Relaxed crystal structures

NaNbB4 (P6/mmm), relaxed in r2SCAN:
{"group": "P6/mmm", "cell": {"a": 3.05, "c": 7.68}, "sites": [["Nb", "1a", 0, 0, 0], ["Na", "1b", 0, 0, 0.5], ["B", "4h", "1/3", "2/3", 0.2175]]}

NaB2 (P6/mmm), relaxed in r2SCAN:
{"group": "P6/mmm", "cell": {"a": 3.031, "c": 4.282}, "sites": [["Na", "1a", 0, 0, 0], ["B", "2d", "1/3", "2/3", 0.5]]}

NaTaB4 (P6/mmm), relaxed in r2SCAN:
{"group": "P6/mmm", "cell": {"a": 3.043, "c": 7.659}, "sites": [["Ta", "1a", 0, 0, 0], ["Na", "1b", 0, 0, 0.5], ["B", "4h", "1/3", "2/3", 0.2167]]}

KTaB4 (P6/mmm), relaxed in r2SCAN:
{"group": "P6/mmm", "cell": {"a": 3.067, "c": 8.356}, "sites": [["Ta", "1a", 0, 0, 0], ["K", "1b", 0, 0, 0.5], ["B", "4h", "1/3", "2/3", 0.1976]]}
